Relaxed structures: In0.1875Ga0.8125As0.25Sb0.75/Al0.5Ga0.5As0.1875Sb0.8125 on GaSb(001)

Each layer is strained to the substrate's lattice, and an alloy is one quasirandom cell.

A superlattice of the two layers (Al14As10Ga29In5Sb38), relaxed in r2SCAN:
96
Lattice="8.6394 0 0 0 8.6394 0 0 0 36.0876" pbc="T T T"
Ga 0.047 4.326 0.692
Ga 4.287 4.28 0.724
Ga 4.223 0.042 0.843
In 0.094 8.63 0.757
Sb 6.494 4.229 2.161
Sb 6.421 0.097 2.299
Sb 2.162 4.326 2.272
As 2.22 0.02 2.35
Ga 2.196 6.564 3.733
Ga 2.107 2.108 3.772
Ga 6.568 2.205 3.841
In 6.448 6.438 3.814
As 0.027 2.234 5.194
Sb 4.322 2.16 5.285
Sb 0.111 6.407 5.326
Sb 4.215 6.493 5.434
In 0.01 0.136 6.796
Ga 0.041 4.181 6.763
Ga 4.309 0.059 6.885
Ga 4.291 4.27 6.851
Sb 6.485 4.267 8.332
Sb 6.411 0.044 8.45
Sb 2.159 4.242 8.359
Sb 2.227 0.059 8.465
Ga 2.182 6.439 9.815
Ga 6.452 6.454 9.849
Ga 2.184 2.189 10.001
Ga 6.444 2.178 10.008
As 0.024 2.223 11.267
Sb 0.015 6.406 11.294
As 4.278 2.16 11.382
Sb 4.295 6.466 11.414
Ga 0.024 4.194 12.725
In 0.118 0.105 12.836
Ga 4.3 4.174 12.809
Ga 4.2 0.135 12.864
Sb 6.513 4.167 14.241
Sb 6.403 0.148 14.31
Sb 2.134 4.277 14.313
As 2.237 0.062 14.429
Ga 2.18 6.546 15.74
In 6.475 6.464 15.776
Ga 2.096 2.122 15.882
Ga 6.568 2.172 15.95
As 0.017 2.162 17.332
Sb 4.321 2.179 17.374
Sb 0.101 6.488 17.358
Sb 4.236 6.462 17.393
Al 0.029 0.118 18.755
Al 8.584 4.214 18.786
Al 4.292 0.005 18.879
Ga 4.371 4.313 18.916
As 6.513 4.306 20.24
Sb 6.517 0.004 20.302
Sb 2.133 4.293 20.337
Sb 2.124 0.021 20.402
Al 6.482 2.279 21.71
Al 6.521 6.351 21.699
Al 2.155 2.193 21.923
Ga 2.12 6.439 21.867
Sb 4.379 2.198 23.337
Sb 4.359 6.437 23.277
Sb 8.574 2.209 23.35
Sb 8.594 6.431 23.38
Al 8.613 0.02 24.842
Ga 4.348 8.621 24.78
Ga 4.421 4.333 24.89
Ga 8.531 4.298 24.954
Sb 2.193 0.016 26.341
Sb 2.182 4.307 26.332
As 6.449 4.306 26.344
Sb 6.447 0.008 26.351
Ga 6.465 6.376 27.717
Al 6.373 2.27 27.802
Ga 2.165 6.456 27.83
Ga 2.264 2.191 27.9
As 4.36 2.211 29.284
Sb 8.61 2.202 29.29
Sb 8.591 6.431 29.283
Sb 4.361 6.455 29.284
Al 4.357 0.121 30.655
Al 8.601 8.633 30.75
Ga 4.405 4.243 30.758
Al 8.512 4.318 30.896
Sb 2.199 4.317 32.227
Sb 2.187 8.629 32.198
Sb 6.448 0.016 32.282
As 6.416 4.3 32.282
Al 2.173 2.154 33.726
Al 6.446 2.261 33.735
Al 6.418 6.375 33.703
Ga 2.233 6.469 33.745
Sb 0.012 2.24 35.208
Sb 0.013 6.398 35.17
Sb 4.285 2.139 35.299
Sb 4.316 6.496 35.369
